Relaxed structures: Pnma Pt3Ge2(001) on Fddd TiSi2(111)

1 cell of Pt3Ge2(001) on 4 of TiSi2(111), with [010] along [2-1-1]; the film is strained by +0.8% and −4.0% in the plane and +2.4% along its normal. The learned potential PET-MAD placed the film on the substrate, for up to three pairs of terminations. DFT then relaxed up to 6 Å on each side of the interface, with the rest of the substrate held and the rest of the film rigid, and the same atoms of each slab alone.

The interface (32 Ge, 48 Pt, 64 Si and 32 Ti atoms), relaxed in r2SCAN+rVV10:
176
Lattice="5.956 4.729 0 -7.1139 9.4581 0 0 0 43.2" pbc="T T F"
Si -1.162 3.969 6.947
Si 3.594 3.969 6.947
Si -4.719 8.698 6.947
Si 0.037 8.698 6.947
Si 0.135 2.034 7.526
Si -3.422 6.763 7.526
Si 1.334 6.763 7.526
Si -2.223 11.492 7.526
Ti 1.261 4.309 7.87
Ti -2.296 9.039 7.87
Ti 2.461 9.038 7.87
Ti -1.096 13.767 7.87
Ti -1.121 6.267 8.67
Ti 3.636 6.267 8.67
Ti -4.678 10.996 8.67
Ti 0.079 10.996 8.67
Si -1.075 3.755 9.282
Si 3.681 3.755 9.282
Si -4.632 8.484 9.282
Si 0.124 8.484 9.282
Si 0.089 0.939 10.012
Si -3.468 5.668 10.012
Si 1.288 5.668 10.012
Si -2.269 10.397 10.012
Si 1.218 3.168 10.284
Si -2.339 7.897 10.284
Si 2.418 7.897 10.284
Si -1.139 12.626 10.284
Si -1.183 5.144 11.258
Si 3.574 5.143 11.258
Si -4.74 9.873 11.258
Si 0.017 9.872 11.258
Ti -1.125 2.582 11.568
Ti -4.682 7.311 11.568
Ti 0.074 7.311 11.568
Ti -3.483 12.04 11.568
Ti 1.241 4.511 12.475
Ti -2.316 9.24 12.475
Ti 2.441 9.24 12.475
Ti -1.116 13.969 12.475
Si 1.262 1.989 12.799
Si -2.295 6.718 12.799
Si 2.461 6.718 12.799
Si -1.096 11.447 12.799
Si -1.116 3.903 13.728
Si 3.64 3.903 13.728
Si -4.673 8.632 13.728
Si 0.083 8.632 13.728
Si 0.021 6.131 14.009
Si 4.777 6.131 14.009
Si -3.536 10.86 14.009
Si 1.22 10.86 14.009
Si 1.2 3.315 14.938
Si -2.357 8.044 14.938
Si 2.399 8.044 14.938
Si -1.158 12.773 14.938
Ti -2.337 5.522 15.262
Ti 2.42 5.522 15.262
Ti -5.894 10.251 15.262
Ti -1.137 10.251 15.262
Ti -1.157 2.706 16.2
Ti -4.719 7.424 16.221
Ti 0.039 7.436 16.198
Ti -3.509 12.146 16.193
Si 0.056 4.921 16.515
Si 4.821 4.919 16.512
Si -3.497 9.638 16.515
Si 1.267 9.633 16.517
Si 1.253 2.135 17.449
Si -2.288 6.821 17.438
Si 2.442 6.863 17.425
Si -1.118 11.592 17.452
Si 2.397 4.342 17.643
Si -2.363 4.313 17.728
Si -5.955 9.123 17.674
Si -1.16 9.091 17.715
Si 0.061 6.23 18.677
Si 4.753 6.226 18.665
Si -3.549 10.946 18.651
Si 1.253 10.87 18.67
Ti -3.509 8.419 19.035
Ti -2.363 13.197 19.01
Ti 0.04 3.723 19.063
Ti 1.237 8.447 19.06
Ti 2.407 5.623 19.774
Si -5.889 7.848 19.805
Ti 1.163 0.95 19.934
Ti -2.328 5.589 19.87
Ti -1.261 10.377 19.938
Si 2.375 3.133 20.029
Si -1.176 7.793 20.008
Si 3.533 7.827 20.233
Si 0.26 5.16 21.201
Si -3.528 9.448 21.334
Ge -3.722 6.888 21.545
Ge -0.408 2.821 21.625
Si 3.816 4.495 21.572
Pt -1.196 12.927 21.691
Si 0.024 8.673 21.84
Pt -3.888 11.635 22.042
Pt 2.3 9.142 22.072
Ge 2.176 6.414 22.184
Pt -1.27 6.605 22.294
Ge 1.044 0.964 22.546
Pt -1.478 10.276 22.646
Pt -4.703 8.223 23.272
Pt 3.143 4.477 23.927
Ge -1.921 4.707 24.027
Pt 0.571 5.408 23.95
Ge -2.241 8.272 24.087
Pt -0.393 2.735 24.204
Ge 0.629 10.531 24.152
Pt 2.789 7.254 24.326
Ge -2.507 11.883 24.276
Pt -1.228 14.045 24.394
Pt 2.16 1.839 24.648
Ge 1.339 3.859 25.829
Ge 4.26 5.889 25.846
Pt -1.4 6.468 25.76
Ge 0.975 7.133 25.942
Pt -3.936 7.451 25.941
Pt 2.262 9.449 25.921
Pt -2.922 10.055 26.028
Pt -0.721 11.862 26.05
Ge -5.408 9.397 26.104
Pt -0.436 9.115 26.264
Pt -0.417 2.753 27.468
Pt 2.122 1.824 27.727
Ge -1.893 4.74 27.693
Pt 2.816 7.184 27.73
Ge -2.384 8.194 27.734
Ge 0.874 10.809 27.731
Ge -2.531 11.901 27.724
Pt 5.831 4.736 27.753
Pt 0.543 5.369 27.755
Pt 3.096 4.43 27.876
Pt -0.459 9.155 29.346
Pt -3.014 10.097 29.447
Ge 1.173 3.467 29.48
Ge 4.429 6.081 29.482
Pt -1.435 6.551 29.485
Ge 1.028 7.169 29.486
Ge -5.448 9.466 29.519
Pt 2.275 9.464 29.459
Pt -0.739 11.912 29.472
Pt -3.973 7.48 29.759
Pt 3.083 4.448 31.189
Pt 5.823 4.729 31.224
Ge -1.935 4.757 31.249
Pt 0.526 5.377 31.248
Pt 2.786 7.195 31.235
Ge -2.532 11.911 31.203
Pt 2.141 1.82 31.262
Ge -2.107 8.412 31.256
Ge 0.68 10.576 31.262
Pt -0.432 2.752 31.374
Pt -3.967 7.493 32.827
Ge 1.384 3.646 33.021
Ge 4.255 5.907 33.006
Ge -5.429 9.445 33.015
Pt 2.236 9.512 33.027
Pt -0.727 11.873 32.967
Pt -1.445 6.524 33.094
Ge 0.996 7.19 33.051
Pt -0.47 9.152 33.056
Pt -2.983 10.129 33.062
Ge -1.883 4.58 34.603
Pt 5.797 4.754 34.569
Pt 2.838 7.155 34.614
Ge -2.535 12.061 34.585
Pt 2.188 1.857 34.658
Pt 0.505 5.339 34.711
Ge -2.357 8.258 34.651
Pt -0.398 2.678 34.818
Pt 3.09 4.507 34.905
Ge 1.323 3.548 36.359

The strained slab of Pnma Pt3Ge2(001) alone (32 Ge and 48 Pt atoms), relaxed in r2SCAN+rVV10:
80
Lattice="5.956 4.729 0 -7.1139 9.4581 0 0 0 28.8" pbc="T T F"
Ge 0.852 10.671 6.64
Pt -0.483 9.176 8.178
Pt -3.889 7.38 8.314
Pt 2.268 9.353 8.281
Pt -0.678 11.922 8.273
Ge 4.414 6.039 8.367
Pt -1.415 6.53 8.447
Ge 0.959 7.193 8.396
Ge -5.301 9.365 8.395
Pt -2.943 10.063 8.386
Ge -1.808 4.655 9.93
Ge 0.745 10.592 9.944
Ge -2.567 11.914 9.899
Pt 2.123 1.78 10.015
Pt 3.116 4.435 10.012
Pt 5.838 4.67 9.972
Pt 0.617 5.364 10.045
Ge -2.128 8.353 9.998
Pt 2.847 7.182 10.063
Pt -0.385 2.685 10.192
Ge 1.463 3.619 11.731
Pt -3.942 7.46 11.675
Pt 2.287 9.442 11.73
Pt -0.726 11.887 11.705
Ge 4.296 5.817 11.76
Pt -1.409 6.495 11.754
Ge 1.02 7.155 11.802
Ge -5.427 9.464 11.754
Pt -2.97 10.116 11.777
Pt -0.455 9.152 11.884
Pt -0.379 2.729 13.26
Pt 2.16 1.8 13.519
Ge -1.855 4.716 13.485
Pt 5.869 4.713 13.545
Pt 0.582 5.345 13.547
Pt 2.855 7.16 13.522
Ge -2.345 8.171 13.526
Ge 0.912 10.785 13.523
Ge -2.492 11.877 13.516
Pt 3.134 4.406 13.668
Pt -0.421 9.132 15.138
Pt -2.975 10.073 15.239
Ge 1.212 3.443 15.273
Ge 4.467 6.058 15.274
Pt -1.397 6.528 15.277
Ge 1.066 7.145 15.279
Ge -5.41 9.442 15.311
Pt 2.313 9.441 15.251
Pt -0.701 11.889 15.264
Pt -3.935 7.456 15.552
Pt 3.122 4.424 16.98
Ge -1.896 4.733 17.041
Pt 5.861 4.705 17.016
Pt 0.564 5.354 17.04
Pt 2.824 7.172 17.027
Ge -2.068 8.389 17.049
Ge -2.493 11.887 16.995
Pt 2.179 1.797 17.053
Ge 0.718 10.552 17.054
Pt -0.394 2.729 17.166
Pt -3.929 7.47 18.619
Ge 1.422 3.623 18.813
Ge 4.294 5.883 18.798
Ge 1.035 7.166 18.843
Pt -0.432 9.128 18.848
Ge -5.391 9.421 18.807
Pt 2.274 9.488 18.819
Pt -0.689 11.849 18.759
Pt -1.407 6.5 18.886
Pt -2.945 10.106 18.854
Ge -1.845 4.556 20.395
Pt 5.835 4.731 20.361
Pt 2.876 7.131 20.406
Ge -2.319 8.235 20.443
Ge -2.497 12.038 20.377
Pt 2.226 1.833 20.45
Pt 0.544 5.316 20.503
Pt -0.36 2.655 20.61
Pt 3.128 4.483 20.697
Ge 1.362 3.524 22.151

The interface (32 Ge, 48 Pt, 64 Si and 32 Ti atoms), relaxed in r2SCAN+rVV10:
176
Lattice="5.956 4.729 0 -7.1139 9.4581 0 0 0 43.2" pbc="T T F"
Si -1.162 3.969 6.899
Si 3.594 3.969 6.899
Si -4.719 8.698 6.899
Si 0.037 8.698 6.899
Si 0.135 2.034 7.477
Si -3.422 6.763 7.477
Si 1.334 6.763 7.477
Si -2.223 11.492 7.477
Ti 1.261 4.309 7.822
Ti -2.296 9.039 7.822
Ti 2.461 9.038 7.822
Ti -1.096 13.767 7.822
Ti -1.121 6.267 8.622
Ti 3.636 6.267 8.622
Ti -4.678 10.996 8.622
Ti 0.079 10.996 8.622
Si -1.075 3.755 9.233
Si 3.681 3.755 9.233
Si -4.632 8.484 9.233
Si 0.124 8.484 9.233
Si 0.089 0.939 9.964
Si -3.468 5.668 9.964
Si 1.288 5.668 9.964
Si -2.269 10.397 9.964
Si 1.218 3.168 10.236
Si -2.339 7.897 10.236
Si 2.418 7.897 10.236
Si -1.139 12.626 10.236
Si -1.183 5.144 11.21
Si 3.574 5.143 11.21
Si -4.74 9.873 11.21
Si 0.017 9.872 11.21
Ti -1.125 2.582 11.52
Ti -4.682 7.311 11.52
Ti 0.074 7.311 11.52
Ti -3.483 12.04 11.52
Ti 1.241 4.511 12.427
Ti -2.316 9.24 12.427
Ti 2.441 9.24 12.427
Ti -1.116 13.969 12.427
Si 1.262 1.989 12.751
Si -2.295 6.718 12.751
Si 2.461 6.718 12.751
Si -1.096 11.447 12.751
Si -1.116 3.903 13.68
Si 3.64 3.903 13.68
Si -4.673 8.632 13.68
Si 0.083 8.632 13.68
Si 0.021 6.131 13.961
Si 4.777 6.131 13.961
Si -3.536 10.86 13.961
Si 1.22 10.86 13.961
Si 1.2 3.315 14.89
Si -2.357 8.044 14.89
Si 2.399 8.044 14.89
Si -1.158 12.773 14.89
Ti -2.337 5.522 15.214
Ti 2.42 5.522 15.214
Ti -5.894 10.251 15.214
Ti -1.137 10.251 15.214
Ti -1.17 2.707 16.15
Ti -4.713 7.421 16.152
Ti 0.045 7.43 16.154
Ti -3.517 12.165 16.151
Si -3.504 9.625 16.441
Si 0.052 4.923 16.497
Si 4.821 4.928 16.463
Si 1.255 9.635 16.469
Si 1.23 2.12 17.403
Si -2.297 6.837 17.407
Si 2.432 6.856 17.416
Si -1.111 11.562 17.371
Si -2.38 4.341 17.643
Si 2.353 4.354 17.641
Si -1.17 9.029 17.687
Si -5.938 9.065 17.653
Si -3.513 10.952 18.505
Si 4.773 6.243 18.6
Si 1.23 10.945 18.625
Si 0.046 6.243 18.717
Ti -2.356 13.196 18.888
Ti 0.036 3.734 19.014
Ti -3.549 8.434 18.959
Ti 1.186 8.468 19.01
Ti -2.321 5.608 19.82
Ti -1.216 10.357 19.818
Ti 2.41 5.567 19.853
Ti -5.97 10.355 19.871
Si -0.091 12.558 19.948
Si 2.442 3.077 20.009
Si 3.523 7.862 20.011
Si -1.185 7.833 20.162
Si -3.543 10.216 20.783
Si 4.939 4.932 21.202
Si -4.356 6.171 21.286
Ge -0.019 2.594 21.55
Si 1.279 7.215 21.539
Pt 0.129 5.156 21.822
Pt -4.746 8.464 21.799
Pt 0.036 9.146 21.849
Ge 2.456 4.32 22.231
Ge -2.364 4.739 22.234
Pt 3.574 6.735 22.213
Pt 2.272 1.858 22.444
Ge -1.865 10.68 22.467
Pt -2.319 13.056 23.159
Pt -4.382 6.518 23.799
Pt 1.955 8.382 23.84
Ge 0.506 6.262 24.096
Ge -5.907 8.54 24.068
Pt -3.372 9.382 24.073
Ge 0.801 2.605 24.392
Ge 4.083 5.591 24.384
Pt -1.869 5.681 24.41
Pt -0.846 8.335 24.439
Pt -1.038 11.045 24.747
Ge -2.864 7.53 25.794
Ge 0.74 9.762 25.792
Pt -5.413 10.246 25.838
Pt 2.322 6.365 25.904
Pt 2.651 3.561 25.968
Ge -2.365 3.854 25.984
Pt 0.116 4.514 25.955
Ge -3.057 11.022 26.048
Pt -1.761 13.378 26.052
Pt -0.818 1.914 26.344
Pt -0.916 8.297 27.493
Ge 0.56 6.31 27.719
Ge -5.917 8.607 27.749
Ge 1.05 2.855 27.759
Ge 3.749 4.97 27.757
Pt -1.876 5.681 27.78
Pt 1.806 8.595 27.755
Pt -3.455 9.226 27.753
Pt -1.208 11.042 27.778
Pt -4.429 6.62 27.902
Pt -0.874 1.895 29.372
Ge -2.361 3.881 29.512
Pt 0.102 4.498 29.511
Pt 2.348 6.314 29.484
Ge -2.507 7.583 29.506
Ge 0.194 9.698 29.507
Pt -5.433 10.411 29.473
Ge -2.999 11.042 29.544
Pt -1.752 13.325 29.498
Pt 2.64 3.57 29.785
Pt -1.877 5.667 31.233
Pt -4.436 6.626 31.2
Ge 0.776 2.664 31.3
Ge 3.94 5.198 31.3
Ge 0.602 6.277 31.298
Ge -5.918 8.623 31.259
Pt 1.845 8.586 31.276
Pt -3.449 9.246 31.261
Pt -1.214 11.05 31.271
Pt -0.885 8.281 31.419
Pt 2.619 3.592 32.773
Pt -0.857 1.884 32.975
Ge -2.731 7.394 32.98
Ge 0.373 9.882 32.994
Pt -5.479 10.406 33.007
Pt -1.76 13.362 33.007
Ge -2.293 3.837 33.093
Pt 0.147 4.51 33.056
Pt 2.38 6.275 33.062
Ge -3.063 11.115 33.081
Pt -3.496 9.183 34.611
Pt -1.155 11.062 34.632
Pt -1.867 5.72 34.674
Ge -5.94 8.61 34.737
Pt 1.773 8.594 34.67
Ge 0.595 6.305 34.776
Pt -0.932 8.313 34.802
Pt -4.412 6.593 34.95
Ge -2.65 7.527 36.404
Ge 0.243 9.797 36.405

The strained slab of Pnma Pt3Ge2(001) alone (32 Ge and 48 Pt atoms), relaxed in r2SCAN+rVV10:
80
Lattice="5.956 4.729 0 -7.1139 9.4581 0 0 0 28.8" pbc="T T F"
Ge 0.967 2.729 6.627
Ge 3.779 4.951 6.627
Pt -0.826 1.748 8.105
Pt 2.406 6.304 8.313
Pt -5.402 10.357 8.324
Pt -1.777 13.215 8.32
Pt 2.617 3.53 8.424
Ge -2.343 3.756 8.386
Pt 0.036 4.387 8.354
Ge -3.002 11.001 8.413
Ge 0.508 6.305 9.889
Ge -5.843 8.459 9.907
Ge 0.81 2.597 10.019
Ge 3.916 5.096 10.007
Pt -1.901 5.586 10.046
Pt 1.804 8.535 10.047
Pt -3.438 9.16 10.025
Pt -1.173 10.951 10.022
Pt -4.397 6.508 10.09
Pt -0.936 8.248 10.206
Pt 2.651 3.495 11.645
Ge -2.741 7.342 11.697
Ge 0.355 9.815 11.709
Pt -1.713 13.242 11.748
Pt -0.862 1.797 11.806
Ge -2.346 3.794 11.775
Pt 0.106 4.446 11.766
Pt 2.344 6.243 11.754
Pt -5.443 10.306 11.787
Ge -2.977 10.95 11.754
Pt -0.917 8.215 13.264
Ge 1.049 2.773 13.531
Ge 3.747 4.887 13.528
Ge 0.559 6.228 13.49
Ge -5.918 8.524 13.52
Pt 1.805 8.512 13.526
Pt -3.456 9.144 13.524
Pt -1.209 10.96 13.549
Pt -1.878 5.598 13.552
Pt -4.431 6.538 13.673
Pt -0.875 1.812 15.143
Pt -5.435 10.329 15.244
Ge -2.362 3.799 15.283
Pt 0.101 4.416 15.282
Pt 2.347 6.232 15.256
Ge -2.508 7.501 15.277
Ge 0.193 9.615 15.278
Ge -3 10.96 15.316
Pt -1.754 13.242 15.269
Pt 2.639 3.488 15.556
Pt -1.878 5.585 17.005
Pt -4.438 6.543 16.972
Ge -5.919 8.541 17.031
Pt 1.844 8.503 17.047
Pt -3.45 9.164 17.033
Pt -1.215 10.968 17.043
Ge 0.775 2.582 17.071
Ge 3.939 5.115 17.071
Ge 0.601 6.194 17.07
Pt -0.886 8.198 17.19
Pt 2.618 3.509 18.544
Pt -0.858 1.802 18.746
Pt 0.146 4.427 18.828
Pt 2.379 6.193 18.834
Ge -2.732 7.312 18.751
Ge 0.372 9.799 18.765
Pt -5.48 10.323 18.779
Pt -1.761 13.28 18.778
Ge -2.294 3.755 18.864
Ge -3.064 11.033 18.852
Pt -1.868 5.638 20.446
Pt 1.772 8.511 20.441
Pt -3.497 9.101 20.382
Pt -1.156 10.979 20.403
Ge 0.594 6.223 20.547
Ge -5.941 8.527 20.508
Pt -0.933 8.231 20.574
Pt -4.413 6.51 20.721
Ge -2.651 7.445 22.175
Ge 0.242 9.715 22.176

The interface (32 Ge, 48 Pt, 64 Si and 32 Ti atoms), relaxed in r2SCAN+rVV10:
176
Lattice="5.956 4.729 0 -7.1139 9.4581 0 0 0 43.2" pbc="T T F"
Si -1.162 3.969 6.574
Si 3.594 3.969 6.574
Si -4.719 8.698 6.574
Si 0.037 8.698 6.574
Si 0.135 2.034 7.152
Si -3.422 6.763 7.152
Si 1.334 6.763 7.152
Si -2.223 11.492 7.152
Ti 1.261 4.309 7.497
Ti -2.296 9.039 7.497
Ti 2.461 9.038 7.497
Ti -1.096 13.767 7.497
Ti -1.121 6.267 8.297
Ti 3.636 6.267 8.297
Ti -4.678 10.996 8.297
Ti 0.079 10.996 8.297
Si -1.075 3.755 8.908
Si 3.681 3.755 8.908
Si -4.632 8.484 8.908
Si 0.124 8.484 8.908
Si 0.089 0.939 9.639
Si -3.468 5.668 9.639
Si 1.288 5.668 9.639
Si -2.269 10.397 9.639
Si 1.218 3.168 9.91
Si -2.339 7.897 9.91
Si 2.418 7.897 9.91
Si -1.139 12.626 9.91
Si -1.183 5.144 10.885
Si 3.574 5.143 10.885
Si -4.74 9.873 10.885
Si 0.017 9.872 10.885
Ti -1.125 2.582 11.194
Ti -4.682 7.311 11.194
Ti 0.074 7.311 11.194
Ti -3.483 12.04 11.194
Ti 1.241 4.511 12.101
Ti -2.316 9.24 12.101
Ti 2.441 9.24 12.101
Ti -1.116 13.969 12.101
Si 1.262 1.989 12.425
Si -2.295 6.718 12.425
Si 2.461 6.718 12.425
Si -1.096 11.447 12.425
Si -1.116 3.903 13.354
Si 3.64 3.903 13.354
Si -4.673 8.632 13.354
Si 0.083 8.632 13.354
Si 0.021 6.131 13.635
Si 4.777 6.131 13.635
Si -3.536 10.86 13.635
Si 1.22 10.86 13.635
Si 1.2 3.315 14.564
Si -2.357 8.044 14.564
Si 2.399 8.044 14.564
Si -1.158 12.773 14.564
Ti -2.337 5.522 14.888
Ti 2.42 5.522 14.888
Ti -5.894 10.251 14.888
Ti -1.137 10.251 14.888
Ti -4.723 7.449 15.818
Ti 0.04 7.444 15.82
Ti -3.512 12.183 15.814
Ti -1.161 2.714 15.851
Si 0.051 4.911 16.123
Si -3.494 9.648 16.101
Si 1.275 9.649 16.098
Si 4.828 4.932 16.163
Si 1.216 2.128 17.116
Si 2.48 6.831 17.071
Si -2.326 6.871 17.073
Si -1.082 11.6 17.094
Si 2.34 4.368 17.316
Si -2.4 4.362 17.378
Si -5.911 9.055 17.398
Si -1.164 9.1 17.35
Si -3.457 10.983 18.135
Si -0.015 6.262 18.186
Si 1.151 10.978 18.171
Si 4.733 6.258 18.385
Ti 1.228 8.42 18.529
Ti -2.354 13.198 18.599
Ti -0.041 3.78 18.7
Ti -3.457 8.506 18.663
Ti -2.521 5.767 19.541
Ti -5.876 10.324 19.539
Si 2.339 3.131 19.555
Ti 2.348 5.653 19.556
Ti -1.091 10.469 19.578
Si -1.126 7.962 19.765
Si 3.452 7.895 19.922
Si -4.73 7.05 20.454
Si -3.491 10.435 20.531
Si -0.085 5.978 20.582
Si -0.744 12.943 20.63
Si 1.092 9.499 20.797
Ge -0.065 2.451 21.125
Ge 2.957 4.186 21.728
Pt -1.403 4.429 21.802
Pt -2.341 11.962 21.98
Pt 3.665 6.487 22.12
Pt 0.185 0.34 22.478
Ge 1.925 8.247 22.625
Pt 0.992 5.84 22.666
Ge -4.52 10.361 22.719
Pt 1.257 2.977 23.136
Ge -0.993 5.755 24.166
Ge -0.903 2.083 24.332
Ge -1.47 12.69 24.277
Pt -3.4 5.119 24.353
Pt -2.477 7.737 24.435
Pt 0.266 8.026 24.442
Pt -5.018 8.653 24.407
Pt -2.721 10.446 24.408
Ge 2.324 4.758 24.585
Pt 0.018 10.746 24.583
Pt 1.094 3.015 26.014
Pt 3.851 3.327 26.047
Pt -1.408 4.043 26.037
Pt 0.108 0.386 26.115
Ge -4.142 6.952 26.08
Ge 2.093 8.102 26.13
Ge -1.288 9.184 26.082
Ge -4.548 10.494 26.096
Pt 0.801 5.843 26.231
Pt 3.568 6.12 26.327
Pt -0.032 10.836 27.741
Ge -0.513 2.335 27.877
Ge 2.203 4.453 27.878
Pt -3.433 5.169 27.851
Ge -0.997 5.796 27.915
Pt 0.247 8.072 27.876
Pt -5.013 8.713 27.88
Pt -2.767 10.523 27.855
Ge -1.519 12.821 27.885
Pt -2.475 7.786 28.155
Pt 3.542 6.101 29.388
Pt 0.125 0.443 29.648
Ge 2.066 8.088 29.614
Ge -4.527 10.52 29.644
Pt 3.834 3.356 29.673
Pt -1.453 3.988 29.675
Pt 0.82 5.803 29.65
Ge -4.38 6.814 29.655
Ge -1.122 9.428 29.652
Pt 1.1 3.049 29.797
Ge -0.761 2.145 31.416
Ge 2.397 4.678 31.417
Pt -3.44 5.152 31.378
Ge -0.953 5.775 31.429
Pt -2.44 7.766 31.374
Pt 0.298 8.081 31.377
Pt -5.001 8.727 31.351
Pt -2.767 10.533 31.402
Ge -1.51 12.843 31.437
Pt -0.039 10.842 31.608
Pt 1.07 3.08 32.858
Pt 3.552 6.103 33.081
Ge -4.147 7.02 33.124
Ge -1.314 9.24 33.138
Pt 0.084 0.442 33.171
Pt 3.793 3.397 33.161
Pt -1.401 4.002 33.176
Pt 0.826 5.763 33.193
Ge 2.109 8.051 33.208
Ge -4.615 10.601 33.219
Pt -3.406 5.229 34.754
Pt 0.215 8.082 34.774
Pt -5.033 8.701 34.801
Pt -2.721 10.553 34.796
Ge -0.967 5.807 34.905
Pt -0.012 10.832 34.924
Ge -1.544 12.838 34.885
Pt -2.486 7.82 35.107
Ge -4.27 6.9 36.536
Ge -1.192 9.367 36.537

The strained slab of Pnma Pt3Ge2(001) alone (32 Ge and 48 Pt atoms), relaxed in r2SCAN+rVV10:
80
Lattice="5.956 4.729 0 -7.1139 9.4581 0 0 0 28.8" pbc="T T F"
Ge -0.325 2.615 6.627
Ge 2.49 4.846 6.629
Pt 3.835 6.38 8.119
Pt -1.268 4.286 8.334
Pt 1.111 6.212 8.299
Pt 0.41 0.803 8.36
Pt 1.312 3.444 8.427
Pt 4.035 3.67 8.36
Ge 2.308 8.404 8.376
Ge -4.305 10.916 8.433
Ge -0.778 6.186 9.883
Ge -1.167 13.065 9.92
Ge -0.505 2.507 10.027
Ge 2.61 5.023 10.018
Pt 0.504 8.434 10.036
Pt -4.732 9.06 10.035
Pt -2.467 10.846 10.044
Pt -3.2 5.489 10.051
Pt -2.232 8.14 10.09
Pt 0.265 11.131 10.262
Pt 1.351 3.402 11.625
Pt 4.096 3.693 11.744
Ge -3.882 7.325 11.722
Ge -1.04 9.556 11.728
Ge -4.291 10.858 11.746
Pt 0.371 0.757 11.793
Pt -1.185 4.364 11.778
Pt 1.028 6.149 11.779
Pt 3.792 6.435 11.816
Ge 2.307 8.42 11.762
Pt 0.223 11.174 13.381
Ge -0.258 2.672 13.517
Ge 2.458 4.791 13.518
Pt -3.178 5.506 13.491
Pt 0.502 8.41 13.516
Pt -4.758 9.05 13.52
Pt -2.512 10.861 13.495
Ge -1.265 13.159 13.525
Ge -0.742 6.134 13.554
Pt -2.22 8.123 13.795
Pt 3.797 6.439 15.028
Pt 0.38 0.781 15.288
Pt 4.089 3.693 15.313
Pt -1.198 4.326 15.315
Pt 1.075 6.141 15.29
Ge -4.125 7.151 15.294
Ge 2.321 8.426 15.254
Ge -0.868 9.766 15.292
Ge -4.272 10.858 15.284
Pt 1.354 3.387 15.437
Pt -3.185 5.49 17.018
Pt -2.185 8.104 17.014
Pt 0.553 8.419 17.017
Pt -4.746 9.065 16.99
Pt -2.512 10.87 17.042
Ge -0.506 2.482 17.055
Ge 2.652 5.016 17.057
Ge -0.698 6.113 17.069
Ge -1.255 13.181 17.077
Pt 0.216 11.18 17.248
Pt 1.325 3.418 18.498
Pt 3.807 6.441 18.721
Pt 0.339 0.78 18.811
Pt 4.048 3.735 18.801
Pt -1.146 4.34 18.816
Pt 1.081 6.101 18.833
Ge -3.893 7.358 18.764
Ge 2.364 8.388 18.848
Ge -1.059 9.578 18.778
Ge -4.361 10.938 18.859
Pt -3.151 5.567 20.394
Pt 0.47 8.42 20.414
Pt -4.778 9.039 20.441
Pt -2.466 10.89 20.435
Ge -0.713 6.145 20.544
Ge -1.289 13.176 20.524
Pt 0.243 11.17 20.564
Pt -2.231 8.158 20.747
Ge -4.015 7.237 22.176
Ge -0.937 9.705 22.177
